Relaxed structures from a DFT study of a Si dangling bond (backed by two Si and one O) near the interface of HfO2/SiO2 on Si(001)

They can include metastable forms and reference structures, such as a clean host or a free molecule. Learned potentials proposed many of the starting structures, and made any amorphous part.

A reaction's end (FH5Hf33O131Si122), relaxed in r2SCAN:
292
Lattice="10.8885 0 0 0 10.8885 0 1.0762 -0.3654 37.9438" pbc="T T T"
O 2.877 2.723 0.126
O 8.343 8.104 0.179
Si 9.483 9.265 0.24
Si 4.055 3.851 0.265
Si 1.613 1.729 0.401
Si 2.028 7.047 0.356
Si 4.13 9.383 0.397
Si 7.534 1.794 0.548
Si 7.222 6.967 0.477
Si 9.208 3.575 0.584
Si 0.269 8.148 1.521
Si 2.853 0.048 1.594
Si 5.701 2.781 1.634
Si 8.512 0.018 1.694
Si 3.056 5.461 1.699
Si 5.66 8.194 1.726
Si 0.128 2.764 1.838
Si 8.335 5.381 1.776
Si 4.301 1.374 2.956
Si 9.814 6.791 2.976
Si 1.559 9.527 2.982
Si 7.065 9.57 3.028
Si 6.957 4.1 3.142
Si 1.592 4.155 3.051
Si 4.372 6.799 3.11
Si 9.813 1.29 3.176
Si 5.661 0.025 4.365
Si 2.961 2.736 4.357
Si 8.381 2.703 4.424
Si 0.247 5.488 4.42
Si 2.944 8.185 4.369
Si 8.436 8.164 4.35
Si 5.678 5.465 4.518
Si 0.289 10.834 4.478
Si 4.32 9.539 5.746
Si 1.642 1.37 5.772
Si 7.015 1.358 5.766
Si 4.285 4.077 5.786
Si 9.77 4.088 5.757
Si 1.602 6.839 5.766
Si 7.093 6.834 5.789
Si 9.768 9.493 5.781
Si 2.989 0.016 7.144
Si 8.396 -0.007 7.102
Si 0.252 2.727 7.119
Si 5.673 2.726 7.123
Si 8.432 5.448 7.146
Si 2.945 5.467 7.122
Si 0.241 8.153 7.147
Si 5.698 8.19 7.125
Si 4.354 1.375 8.512
Si 9.755 1.357 8.462
Si 1.601 4.109 8.486
Si 7.041 4.078 8.479
Si 4.332 6.806 8.479
Si 9.783 6.803 8.526
Si 1.608 9.522 8.48
Si 7.063 9.544 8.498
Si 11.097 -0.03 9.811
Si 8.387 2.704 9.839
Si 3 2.778 9.831
Si 5.695 5.443 9.841
Si 2.989 8.181 9.845
Si 5.731 0.024 9.867
Si 11.137 5.439 9.88
Si 8.41 8.175 9.87
Si 1.607 1.36 11.058
Si 9.723 4.075 11.19
Si 1.626 6.823 11.209
Si 7.032 6.809 11.211
Si 4.389 9.533 11.198
Si 7.073 1.358 11.284
Si 4.376 4.101 11.258
Si 9.751 9.536 11.261
Si 3.001 0.078 12.416
Si 11.104 2.631 12.412
Si 3.023 5.514 12.577
Si 8.376 5.454 12.57
Si 5.725 8.176 12.621
Si 11.146 8.17 12.58
Si 8.377 -0.039 12.697
Si 5.734 2.731 12.663
Si 1.592 4.023 13.649
Si 1.704 9.592 13.772
Si 4.33 1.312 13.932
Si 9.837 1.32 13.937
Si 9.763 6.811 13.927
Si 7.071 4.123 14.05
Si 4.304 6.908 14.035
Si 7.045 9.478 14.15
Si 2.677 2.536 15.049
Si 11.037 5.189 15.009
Si 0.616 0.192 15.191
Si 8.817 2.989 15.198
Si 3.335 8.75 15.217
Si 5.137 10.393 15.24
Si 5.893 5.774 15.32
Si 8.281 7.846 15.46
O 1.617 1.414 15.584
O 9.956 4.104 15.664
O 7.103 6.769 15.8
O 1.238 5.876 16.028
O 3.073 3.336 16.405
O 8.28 2.208 16.531
H 5.411 -0.069 16.644
O 5.109 5.436 16.711
O 2.567 8.64 16.709
O 11.329 10.327 16.657
H 0.931 6.332 16.815
O 8.985 8.126 16.935
Si 1.385 9.364 17.559
O 6.5 3.574 17.798
Si 7.892 2.771 17.999
Si 2.612 3.371 17.952
O 10.156 5.971 17.972
Si 5.327 4.649 18.096
O 1.093 3.953 18.154
Si 9.831 7.551 18.204
O 11.289 8.28 18.246
O 2.705 1.862 18.531
O 9.229 3.567 18.501
O 3.855 4.183 18.631
Si 10.536 4.535 18.676
O 2.195 10.168 18.771
O 7.479 1.598 18.997
H 3.513 9.376 19.234
O 5.962 5.551 19.276
F 4.334 8.867 19.431
Si 2.147 0.761 19.551
O 9.032 7.774 19.611
O 0.613 1.187 19.856
O 6.7 10.158 19.953
O 10.705 4.818 20.243
Si 7.559 0.606 20.259
O 9.155 0.298 20.42
Si 6.329 5.191 20.814
O 3.007 0.593 20.888
Si 10.426 1.045 21.041
O 7.78 4.555 21.115
Hf 5.852 8.841 21.147
Si 9.119 8.022 21.223
O 5.224 4.148 21.419
O 6.258 6.668 21.5
O 7.101 1.258 21.654
O 3.207 5.767 21.68
O 10.262 8.991 21.657
Hf 9.677 4.489 21.841
O 10.065 2.443 21.859
O 7.722 8.564 21.948
O 9.257 6.607 22.063
O 1.511 7.723 22.14
O 4.119 8.237 22.06
O 2.793 3.146 22.166
Si 3.838 4.362 22.193
O 11.08 0.308 22.327
Si 2.954 7.173 22.424
O 5.369 10.284 22.518
Hf 3.119 1.039 22.836
Hf 11.539 9.248 23.142
O 11.257 4.84 23.151
Hf 7.502 6.656 23.299
O 2.539 9.971 23.303
Hf 6.549 0.852 23.509
O 4.877 1.968 23.571
O 1.565 1.834 23.769
O 6.432 5.01 23.816
O 3.805 4.586 23.853
O 8.823 4.871 23.929
Hf 10.412 1.555 23.951
O 8.391 2 23.989
O 3.269 7.163 24.09
O 5.836 7.589 24.108
Hf 4.431 9.169 24.087
Hf 1.804 3.847 24.192
Hf 10.374 6.045 24.732
O 11.415 7.834 24.664
O 10.591 10.615 24.722
O 8.666 7.449 24.77
O 6.192 10.146 24.856
O 3.685 0.364 25.039
Hf 7.477 3.612 25.005
Hf 5.001 5.904 25.005
O 10.956 3.081 25.263
O 6.556 1.668 25.524
O 1.321 5.484 25.486
Hf 4.513 2.204 25.72
O 2.688 3.022 25.911
O 5.561 4.005 25.932
Hf 2.119 7.318 26.011
O 3.674 8.783 26
O 6.664 6.258 26.344
O 3.718 6.017 26.523
O 8.568 9.767 26.508
O 9.728 5.993 26.602
Hf 6.784 -0.243 26.73
O 1.421 0.775 26.834
Hf 8.253 7.582 26.772
Hf 10.486 10.42 26.783
O 7.962 3.749 26.903
O 1.244 9.121 26.861
Hf 2.989 10.473 26.883
O 9.894 1.45 27.031
Hf 0.91 2.715 27.161
O 4.665 0.882 27.338
O 6.454 8.821 27.543
Hf 6.48 4.907 27.905
O 9.94 7.941 28.008
O 1.917 6.91 28.08
O 7.235 1.125 28.174
O 10.355 3.912 28.198
O 2.205 3.797 28.326
Hf 8.844 2.489 28.37
O 4.874 3.659 28.459
Hf 3.347 5.476 28.501
O 7.989 6.168 28.562
Hf 9.919 5.855 28.745
O 2.744 9.723 28.847
O 5.195 6.387 28.854
O 10.586 10.333 28.867
Hf 11.69 8.511 28.967
Hf 5.571 1.865 29.202
O 0.901 1.864 29.342
O 7.272 3.459 29.404
Hf 5.74 8.331 29.38
O 5.378 10.486 29.659
O 3.699 1.501 29.891
O 11.032 6.939 30.107
Hf 2.333 2.967 30.2
O 9.251 1.872 30.266
O 2.88 5.108 30.388
O 7.357 8.216 30.36
Hf 3.567 10.357 30.509
Hf 10.873 0.488 30.576
O 9.515 4.656 30.739
O 4.374 8.467 30.877
O 0.906 9.36 30.874
O 5.83 2.487 31.234
Hf 7.906 3.236 31.391
O 1.92 0.855 31.602
O 1.034 3.68 31.655
Si 7.69 8.405 31.93
Si 10.556 4.498 31.956
O 3.484 3.374 32.07
O 7.051 4.92 32.072
Hf 11.145 7.863 32.127
O 9.151 7.844 32.192
O 9.861 0.085 32.27
O 2.374 7.204 32.252
O 7.439 9.95 32.313
Si 4.812 2.587 32.509
Hf 2.493 5.177 32.461
O 7.792 1.703 32.63
O 11.214 5.81 32.616
O 6.481 7.585 32.744
O 3.183 9.83 32.69
Si 8.39 0.241 32.919
O 4.237 1.107 32.883
O 4.707 5.938 32.944
Hf 4.035 7.947 32.945
Si 2.723 0.468 32.988
O 9.742 3.586 33.064
Si 6.357 5.933 33.087
O 5.43 3.302 33.839
O 11.184 8.712 33.918
O 1.908 0.771 34.313
O 2.419 5.195 34.423
O 8.253 0.06 34.543
O 7.174 5.835 34.499
Si 9.97 3.434 34.723
O 3.399 7.618 34.807
O 11.496 2.878 35.064
O 9.247 7.464 35.233
O 3.477 2.534 35.324
O 8.776 2.507 35.257
O 9.627 4.91 35.276
Si 1.945 1.952 35.436
Si 5.105 2.788 35.367
Si 2.43 6.453 35.435
Si 10.745 8.135 35.351
O 6.189 1.56 35.522
Si 8.474 6.057 35.462
Si 7.803 1.235 35.555
O 11.811 6.979 35.73
O 5.441 3.803 36.603
O 10.804 9.225 36.587
O 1.863 1.265 36.904
O 2.869 5.889 36.898
O 7.86 5.993 36.966
O 8.157 0.774 37.054
H 5.857 9.59 37.132
H 10.774 3.637 37.202
O 4.128 7.88 37.864

A reaction's end (FH3Hf33O130Si122), relaxed in r2SCAN:
289
Lattice="10.8885 0 0 0 10.8885 0 1.0762 -0.3654 37.9438" pbc="T T T"
O 2.861 2.732 0.13
O 8.324 8.115 0.184
Si 9.468 9.27 0.248
Si 4.041 3.857 0.273
Si 1.598 1.736 0.404
Si 2.011 7.049 0.36
Si 4.11 9.389 0.402
Si 7.206 6.973 0.481
Si 7.518 1.8 0.552
Si 9.189 3.581 0.589
Si 0.249 8.149 1.527
Si 2.833 0.053 1.598
Si 5.682 2.783 1.638
Si 8.492 0.022 1.7
Si 3.037 5.465 1.706
Si 5.64 8.198 1.728
Si 0.108 2.768 1.84
Si 8.315 5.386 1.782
Si 4.279 1.379 2.961
Si 9.792 6.796 2.982
Si 1.537 9.532 2.985
Si 7.041 9.575 3.032
Si 6.934 4.105 3.145
Si 1.569 4.16 3.057
Si 4.35 6.806 3.115
Si 9.791 1.297 3.18
Si 5.636 0.029 4.37
Si 2.935 2.74 4.363
Si 8.356 2.708 4.428
Si 0.221 5.492 4.427
Si 2.919 8.191 4.373
Si 8.411 8.168 4.355
Si 5.652 5.469 4.521
Si 0.264 10.838 4.48
Si 1.614 1.374 5.777
Si 6.987 1.364 5.771
Si 4.258 4.082 5.79
Si 9.741 4.093 5.763
Si 1.574 6.847 5.771
Si 7.065 6.838 5.793
Si 4.292 9.544 5.752
Si 9.741 9.499 5.784
Si 2.958 0.019 7.15
Si 8.367 -0.002 7.104
Si 0.221 2.73 7.121
Si 5.642 2.73 7.128
Si 2.916 5.473 7.124
Si 5.668 8.192 7.128
Si 8.4 5.451 7.152
Si 0.211 8.16 7.152
Si 4.321 1.38 8.517
Si 9.722 1.362 8.466
Si 1.568 4.115 8.484
Si 7.006 4.084 8.487
Si 4.299 6.81 8.483
Si 9.749 6.809 8.53
Si 1.576 9.528 8.489
Si 7.032 9.549 8.497
Si 11.061 -0.021 9.819
Si 8.351 2.707 9.844
Si 2.962 2.784 9.832
Si 5.697 0.025 9.866
Si 5.655 5.447 9.851
Si 11.103 5.444 9.878
Si 2.956 8.181 9.852
Si 8.372 8.18 9.873
Si 1.569 1.375 11.066
Si 9.688 4.083 11.189
Si 1.589 6.821 11.214
Si 6.99 6.818 11.216
Si 4.357 9.536 11.199
Si 7.031 1.36 11.286
Si 4.328 4.106 11.267
Si 9.711 9.542 11.262
Si 2.969 0.085 12.407
Si 11.062 2.646 12.422
Si 2.975 5.515 12.598
Si 8.338 5.46 12.567
Si 5.682 8.179 12.635
Si 11.113 8.179 12.574
Si 8.334 -0.036 12.699
Si 5.684 2.73 12.661
Si 1.549 4.021 13.688
Si 1.67 9.605 13.754
Si 4.283 1.313 13.938
Si 9.791 1.327 13.933
Si 9.716 6.833 13.92
Si 7.021 4.125 14.033
Si 4.253 6.917 14.055
Si 7.003 9.484 14.16
Si 10.941 5.185 15.001
Si 2.626 2.513 15.078
Si 0.559 0.18 15.174
Si 8.745 2.982 15.192
Si 3.276 8.769 15.235
Si 5.093 10.398 15.247
Si 5.85 5.764 15.319
Si 8.236 7.852 15.473
O 1.569 1.387 15.619
O 9.877 4.107 15.662
O 7.059 6.766 15.775
F 0.958 5.914 16.109
O 3.041 3.342 16.411
O 8.195 2.212 16.522
H 5.371 -0.056 16.647
O 11.196 10.244 16.573
O 5.11 5.403 16.724
O 2.498 8.667 16.704
O 8.91 8.106 16.956
Si 1.281 9.36 17.55
O 6.47 3.55 17.903
Si 7.86 2.727 18.021
Si 2.58 3.389 17.963
O 9.998 5.916 18.006
O 1.055 3.969 18.101
Si 5.307 4.651 18.131
Si 9.781 7.509 18.203
O 11.22 8.247 18.24
O 9.221 3.479 18.521
O 2.679 1.899 18.562
O 3.82 4.214 18.643
Si 10.496 4.508 18.66
O 1.953 10.265 18.71
O 7.451 1.5 18.965
O 5.941 5.581 19.297
Si 2.065 0.772 19.528
O 8.995 7.76 19.632
O 0.566 1.299 19.893
O 6.665 10.08 19.987
O 10.723 4.768 20.23
Si 7.532 0.554 20.259
O 9.129 0.269 20.446
Si 6.382 5.199 20.812
O 2.932 0.6 20.876
Si 10.39 1.049 21.058
O 7.826 4.541 21.084
Si 9.191 8.006 21.227
Hf 5.994 8.812 21.318
O 5.279 4.167 21.442
O 6.379 6.673 21.512
O 7.074 1.224 21.648
O 10.361 8.968 21.592
O 3.249 5.771 21.666
Hf 9.713 4.48 21.833
O 10.029 2.432 21.903
O 4.141 8.244 21.885
O 9.316 6.595 22.081
O 7.852 8.585 22.06
O 2.844 3.157 22.172
Si 3.883 4.378 22.196
O 1.544 7.709 22.154
O 11.046 0.296 22.338
Si 3.008 7.197 22.372
O 5.385 10.293 22.578
Hf 3.143 1.048 22.79
Hf 0.688 9.247 23.127
O 11.288 4.828 23.151
Hf 7.578 6.651 23.336
O 2.58 9.969 23.29
Hf 6.574 0.863 23.537
O 4.898 1.972 23.585
O 1.587 1.826 23.74
O 6.465 5.022 23.821
O 3.835 4.614 23.854
Hf 10.431 1.553 23.959
O 8.404 1.996 24.007
O 8.855 4.879 23.954
O 3.341 7.22 24.048
O 5.875 7.63 24.041
Hf 4.432 9.208 24.127
Hf 1.841 3.841 24.177
Hf 10.425 6.045 24.737
O 11.458 7.841 24.663
O 10.629 10.614 24.734
O 8.726 7.466 24.791
O 6.217 10.16 24.891
Hf 7.499 3.62 25.014
Hf 5.035 5.937 24.986
O 3.713 0.348 25.059
O 10.993 3.085 25.261
O 6.576 1.684 25.547
O 1.375 5.492 25.471
Hf 4.537 2.211 25.722
O 2.712 3.022 25.902
O 5.583 4.024 25.932
Hf 2.152 7.329 26.011
O 3.711 8.784 26.031
O 6.695 6.284 26.325
O 3.755 6.034 26.509
O 8.598 9.78 26.524
O 9.784 6.005 26.611
Hf 6.814 -0.234 26.757
O 1.45 0.786 26.849
Hf 8.293 7.597 26.786
Hf 10.517 10.431 26.79
O 7.991 3.768 26.907
O 1.276 9.131 26.869
Hf 3.015 10.485 26.905
O 9.919 1.463 27.034
Hf 0.933 2.725 27.159
O 4.686 0.901 27.353
O 6.489 8.827 27.557
Hf 6.504 4.925 27.893
O 9.968 7.954 28.021
O 1.94 6.914 28.071
O 7.261 1.143 28.191
O 10.384 3.923 28.203
O 2.234 3.801 28.32
Hf 8.87 2.505 28.378
O 4.899 3.678 28.455
Hf 3.374 5.481 28.493
O 8.017 6.182 28.55
Hf 9.949 5.864 28.751
O 5.218 6.399 28.848
O 2.767 9.729 28.866
O 10.615 10.343 28.873
Hf 0.829 8.521 28.976
Hf 5.592 1.888 29.204
O 0.918 1.877 29.347
O 7.293 3.479 29.404
Hf 5.759 8.339 29.388
O 5.403 10.495 29.66
O 3.721 1.516 29.896
O 11.064 6.945 30.113
Hf 2.35 2.979 30.2
O 9.272 1.889 30.272
O 2.899 5.122 30.38
O 7.374 8.212 30.367
Hf 3.599 10.372 30.52
Hf 10.893 0.499 30.584
O 9.531 4.673 30.74
O 4.398 8.48 30.889
O 0.916 9.37 30.884
O 5.846 2.508 31.237
Hf 7.922 3.252 31.394
O 1.937 0.866 31.604
O 1.049 3.696 31.654
Si 7.705 8.412 31.936
Si 10.571 4.512 31.958
O 3.497 3.389 32.069
O 7.065 4.935 32.073
Hf 11.159 7.875 32.136
O 9.166 7.851 32.198
O 9.875 0.099 32.275
O 2.388 7.219 32.256
O 7.455 9.96 32.308
Si 4.825 2.604 32.511
Hf 2.508 5.192 32.458
O 7.803 1.714 32.628
O 11.229 5.823 32.622
O 3.2 9.844 32.698
O 6.495 7.597 32.755
Si 8.402 0.253 32.918
O 4.251 1.122 32.882
O 4.717 5.951 32.942
Si 2.737 0.481 32.991
Hf 4.049 7.96 32.955
O 9.753 3.599 33.062
Si 6.368 5.945 33.09
O 5.435 3.318 33.844
O 11.19 8.726 33.926
O 1.915 0.783 34.313
O 2.43 5.204 34.42
O 8.256 0.07 34.542
O 7.178 5.841 34.504
Si 9.974 3.444 34.723
O 3.407 7.624 34.814
O 11.499 2.889 35.064
O 9.249 7.471 35.236
O 3.479 2.543 35.325
O 8.779 2.516 35.253
O 9.63 4.919 35.277
Si 1.947 1.962 35.437
Si 5.106 2.8 35.371
Si 2.434 6.459 35.437
Si 10.747 8.143 35.356
O 6.191 1.571 35.519
Si 8.477 6.065 35.467
Si 7.804 1.246 35.553
O 11.814 6.985 35.727
O 5.436 3.809 36.612
O 10.801 9.228 36.596
O 1.856 1.273 36.903
O 2.864 5.89 36.9
O 7.857 5.998 36.968
O 8.153 0.783 37.053
H 5.836 9.596 37.136
H 10.752 3.64 37.204
O 4.105 7.887 37.869

A reaction's end (FH5Hf33O131Si122), relaxed in HSE06:
292
Lattice="10.8885 0 0 0 10.8885 0 1.0762 -0.3654 37.9438" pbc="T T T"
O 2.862 2.706 0.158
O 8.326 8.094 0.215
Si 4.037 3.832 0.289
Si 9.467 9.249 0.263
Si 1.6 1.71 0.418
Si 2.009 7.037 0.368
Si 4.109 9.372 0.419
Si 7.205 6.958 0.496
Si 7.511 1.781 0.572
Si 9.179 3.554 0.615
Si 0.248 8.129 1.537
Si 2.832 0.033 1.612
Si 8.486 -0.002 1.707
Si 5.676 2.762 1.654
Si 3.03 5.445 1.708
Si 5.636 8.177 1.739
Si 0.105 2.74 1.849
Si 8.308 5.366 1.794
Si 4.275 1.358 2.969
Si 9.79 6.773 2.984
Si 1.533 9.511 2.99
Si 7.039 9.553 3.037
Si 1.565 4.137 3.055
Si 4.345 6.781 3.117
Si 9.787 1.27 3.183
Si 6.928 4.084 3.153
Si 5.634 0.005 4.367
Si 2.931 2.72 4.36
Si 8.352 2.683 4.423
Si 0.217 5.464 4.42
Si 8.408 8.143 4.351
Si 2.916 8.168 4.37
Si 5.646 5.446 4.523
Si 0.26 10.813 4.481
Si 4.291 9.522 5.743
Si 6.984 1.339 5.763
Si 1.61 1.352 5.768
Si 4.251 4.059 5.786
Si 9.738 4.067 5.752
Si 1.571 6.818 5.758
Si 7.063 6.815 5.786
Si 9.738 9.472 5.777
Si 2.956 -0.002 7.133
Si 8.364 -0.029 7.09
Si 0.217 2.705 7.108
Si 5.638 2.705 7.114
Si 8.397 5.423 7.136
Si 2.911 5.451 7.113
Si 0.206 8.125 7.135
Si 5.666 8.171 7.114
Si 9.721 1.333 8.445
Si 4.316 1.358 8.501
Si 1.56 4.095 8.466
Si 7.004 4.056 8.465
Si 4.299 6.789 8.463
Si 9.744 6.777 8.513
Si 1.578 9.494 8.454
Si 7.031 9.522 8.483
Si 11.061 -0.069 9.776
Si 5.695 0.002 9.842
Si 8.35 2.678 9.816
Si 2.953 2.768 9.808
Si 5.656 5.424 9.82
Si 2.958 8.164 9.825
Si 11.098 5.418 9.863
Si 8.365 8.143 9.852
Si 1.565 1.327 11.009
Si 4.322 4.099 11.232
Si 9.679 4.052 11.163
Si 1.585 6.812 11.181
Si 6.985 6.782 11.198
Si 4.362 9.511 11.176
Si 9.713 9.504 11.225
Si 7.03 1.335 11.256
Si 2.99 0.085 12.367
Si 11.043 2.572 12.354
Si 8.341 5.432 12.548
Si 8.331 -0.084 12.646
Si 5.68 2.722 12.611
Si 2.979 5.524 12.56
Si 5.68 8.152 12.613
Si 11.114 8.157 12.552
Si 1.575 3.946 13.55
Si 1.688 9.642 13.726
Si 4.303 1.313 13.897
Si 9.769 1.271 13.887
Si 9.734 6.772 13.931
Si 6.993 4.105 13.998
Si 4.239 6.93 14.054
Si 7.032 9.436 14.119
Si 10.92 4.993 14.868
Si 2.649 2.527 15.026
H 1.039 7.857 14.979
Si 8.675 2.891 15.137
Si 0.557 0.203 15.165
Si 3.331 8.85 15.242
Si 5.162 10.422 15.19
Si 5.836 5.754 15.297
O 1.554 1.437 15.52
Si 8.251 7.808 15.476
O 9.84 3.983 15.562
O 7.051 6.743 15.741
O 11.325 7.838 15.731
F 1.045 5.453 16.052
H 0.748 7.072 16.233
O 3.023 3.34 16.378
O 8.167 2.162 16.504
H 5.441 -0.03 16.587
O 11.243 10.394 16.627
O 5.102 5.409 16.708
O 2.624 8.839 16.754
O 8.857 8.087 16.985
Si 1.297 9.425 17.547
O 6.479 3.562 17.847
Si 2.586 3.375 17.939
Si 7.867 2.743 17.986
O 10.114 5.973 17.979
Si 5.312 4.647 18.108
O 1.073 3.951 18.152
Si 9.796 7.553 18.212
O 11.211 8.34 18.272
O 9.216 3.544 18.431
O 2.691 1.885 18.529
O 3.831 4.196 18.609
Si 10.512 4.533 18.645
O 1.948 10.274 18.767
O 7.472 1.562 18.989
O 5.94 5.561 19.287
Si 2.077 0.795 19.536
O 9.014 7.756 19.645
O 0.589 1.344 19.916
O 6.682 10.116 19.979
O 10.67 4.775 20.22
Si 7.55 0.585 20.26
O 9.147 0.302 20.434
Si 6.364 5.211 20.812
O 2.955 0.653 20.878
Si 10.403 1.075 21.061
O 7.803 4.56 21.108
Si 9.188 8.01 21.239
Hf 5.992 8.835 21.293
O 5.256 4.193 21.448
O 6.357 6.689 21.498
O 10.336 8.98 21.635
O 7.092 1.231 21.657
O 3.237 5.802 21.677
Hf 9.694 4.493 21.842
O 10.026 2.446 21.914
O 4.15 8.268 21.894
O 7.836 8.58 22.046
O 9.307 6.603 22.091
O 2.831 3.194 22.194
Si 3.869 4.412 22.209
O 1.551 7.75 22.152
O 11.048 0.315 22.339
Si 3.008 7.232 22.378
O 5.417 10.289 22.582
Hf 3.129 1.079 22.792
Hf 0.692 9.274 23.136
O 11.264 4.841 23.16
Hf 7.559 6.664 23.331
O 2.591 9.999 23.288
Hf 6.574 0.879 23.538
O 4.887 1.972 23.585
O 1.574 1.856 23.738
O 6.455 5.04 23.836
O 3.825 4.644 23.862
Hf 10.427 1.578 23.958
O 8.397 2.018 24.019
O 8.839 4.895 23.957
O 3.335 7.25 24.051
O 5.868 7.636 24.058
Hf 4.436 9.227 24.128
Hf 1.83 3.866 24.188
Hf 10.41 6.069 24.733
O 11.45 7.863 24.665
O 10.629 10.644 24.739
O 8.709 7.467 24.791
O 6.211 10.184 24.902
Hf 7.487 3.64 25.026
Hf 5.031 5.951 25.002
O 3.705 0.366 25.078
O 10.992 3.097 25.27
O 6.564 1.705 25.541
O 1.36 5.519 25.465
Hf 4.528 2.219 25.721
O 2.704 3.039 25.902
O 5.573 4.038 25.943
Hf 2.144 7.348 26.014
O 3.699 8.806 26.03
O 6.686 6.294 26.342
O 3.74 6.057 26.516
O 8.6 9.792 26.529
O 9.774 6.024 26.612
Hf 6.818 -0.22 26.763
Hf 8.289 7.605 26.79
Hf 10.519 10.455 26.793
O 1.449 0.799 26.863
O 7.974 3.779 26.923
O 1.271 9.147 26.879
Hf 3.012 10.498 26.918
O 9.921 1.481 27.051
Hf 0.927 2.736 27.166
O 4.683 0.922 27.359
O 6.497 8.847 27.57
Hf 6.499 4.94 27.908
O 9.964 7.956 28.029
O 1.931 6.927 28.073
O 7.253 1.16 28.192
O 10.376 3.937 28.21
O 2.23 3.81 28.327
Hf 8.863 2.521 28.388
O 4.898 3.699 28.477
Hf 3.365 5.494 28.497
O 8.015 6.194 28.556
Hf 9.947 5.88 28.75
O 5.205 6.419 28.853
O 2.764 9.739 28.879
O 10.614 10.35 28.873
Hf 0.822 8.532 28.98
Hf 5.586 1.901 29.209
O 0.914 1.889 29.366
O 7.288 3.485 29.419
Hf 5.76 8.355 29.398
O 5.395 10.504 29.657
O 3.721 1.527 29.907
O 11.057 6.955 30.116
Hf 2.35 2.991 30.206
O 9.26 1.888 30.275
O 2.888 5.125 30.382
O 7.368 8.23 30.384
Hf 3.6 10.386 30.53
Hf 10.885 0.504 30.586
O 9.535 4.659 30.77
O 4.408 8.502 30.905
O 0.897 9.375 30.887
O 5.849 2.503 31.253
Hf 7.922 3.254 31.406
O 1.935 0.86 31.611
O 1.061 3.701 31.671
Si 7.709 8.422 31.948
Si 10.58 4.507 31.98
O 3.508 3.404 32.065
O 7.067 4.934 32.098
Hf 11.157 7.876 32.141
O 9.168 7.861 32.201
O 9.876 0.108 32.28
O 2.397 7.228 32.264
O 7.461 9.966 32.328
Si 4.822 2.607 32.517
Hf 2.514 5.202 32.461
O 7.815 1.721 32.642
O 11.24 5.826 32.62
O 3.204 9.852 32.706
O 6.508 7.603 32.768
Si 8.409 0.26 32.93
O 4.238 1.13 32.884
Si 2.731 0.484 32.998
O 4.731 5.968 32.955
Hf 4.054 7.968 32.966
O 9.781 3.599 33.096
Si 6.378 5.954 33.105
O 5.423 3.309 33.859
O 11.181 8.715 33.939
O 1.912 0.786 34.318
O 2.439 5.217 34.422
O 7.185 5.849 34.518
O 8.265 0.073 34.552
Si 9.988 3.438 34.753
O 3.416 7.632 34.823
O 11.51 2.883 35.104
O 3.484 2.522 35.347
O 8.798 2.504 35.274
O 9.627 4.906 35.308
O 9.26 7.456 35.258
Si 5.108 2.783 35.383
Si 2.446 6.466 35.441
Si 10.752 8.134 35.369
O 6.202 1.567 35.522
Si 1.953 1.947 35.458
Si 8.48 6.058 35.486
Si 7.814 1.242 35.566
O 11.829 6.99 35.737
O 5.433 3.781 36.632
O 10.798 9.21 36.615
O 1.869 1.244 36.914
O 2.87 5.893 36.903
O 7.854 5.994 36.982
O 8.147 0.782 37.067
H 10.732 3.609 37.228
H 5.834 9.577 37.152
O 4.1 7.877 37.895
